Relaxed point defects in SrMnO3 (Pm-3m)

Each is one defect in a periodic cell, named by the atoms that it adds and removes. Nearby atoms may have rearranged, and its site needn't be the most stable one. Unless it was free, the lattice is the bulk crystal's, which may come from another functional.

One O vacancy (Mn16O47Sr16), relaxed in r2SCAN:
79
Lattice="7.5821 7.5821 0 7.5821 0 7.5821 -15.1642 -15.1642 -15.1642" pbc="T T T"
Mn -13.214 -13.269 -13.269
O -9.474 -11.364 -13.269
Mn -9.466 -9.477 -13.269
O -5.796 -7.576 -13.269
O -9.474 -13.269 -11.364
Sr -11.364 -11.376 -11.376
Sr -7.582 -7.643 -11.312
Mn -9.466 -13.269 -9.477
O -7.582 -9.478 -9.478
Mn -5.677 -9.478 -9.478
O -5.681 -7.585 -9.478
O -1.901 -7.585 -9.477
O -3.791 -5.687 -9.478
O -1.901 -3.788 -9.477
O -5.796 -13.269 -7.576
Sr -7.582 -11.312 -7.643
O -5.681 -9.478 -7.585
O -1.901 -9.477 -7.585
Sr -3.8 -7.579 -7.579
O -1.786 -5.687 -7.576
O -3.791 -9.478 -5.687
O -1.786 -7.576 -5.687
O -3.878 -5.687 -5.687
Mn -1.951 -5.687 -5.687
O -1.786 -3.798 -5.687
O 1.786 -3.798 -5.687
Mn -1.884 -1.896 -5.687
O 0 -1.856 -5.687
Mn 1.884 -1.896 -5.687
O 1.891 -0.01 -5.687
O -1.901 -9.477 -3.788
O -1.786 -5.687 -3.798
O 1.786 -5.687 -3.798
O 1.901 -1.896 -3.788
Sr 3.782 0.003 -3.794
Sr 0 -3.73 -3.73
Mn -1.884 -5.687 -1.896
O 0 -5.687 -1.856
Mn 1.884 -5.687 -1.896
O 1.901 -3.788 -1.896
O 0 -1.896 -1.896
Mn 1.905 -1.896 -1.896
O 3.791 -1.896 -1.896
Mn 5.677 -1.896 -1.896
O 1.901 -0.003 -1.895
O 5.681 -0.003 -1.896
O 3.791 1.896 -1.896
O 5.681 3.794 -1.896
Sr 0 -0.061 -0.061
O 1.891 -5.687 -0.01
Sr 3.782 -3.794 0.003
O 1.901 -1.895 -0.003
O 5.681 -1.896 -0.003
Sr 3.8 0.003 0.003
Sr 7.582 0.014 0.014
O 5.69 1.896 -0.01
Sr 3.8 3.788 0.003
Sr 7.582 3.777 0.014
O 3.791 -1.896 1.896
O 5.69 -0.01 1.896
O 3.877 1.896 1.896
Mn 5.697 1.896 1.896
O 7.582 1.896 1.896
Mn 9.467 1.896 1.896
O 9.473 3.801 1.896
O 7.582 5.647 1.896
Mn 9.466 5.687 1.896
O 5.681 -1.896 3.794
Sr 3.8 0.003 3.788
Sr 7.582 0.014 3.777
O 9.473 1.896 3.801
Sr 7.582 3.777 3.777
Sr 11.364 3.788 3.788
O 9.483 5.687 3.794
O 7.582 1.896 5.647
Mn 9.466 1.896 5.687
O 9.483 3.794 5.687
O 11.373 5.687 5.687
Mn 13.259 5.687 5.687
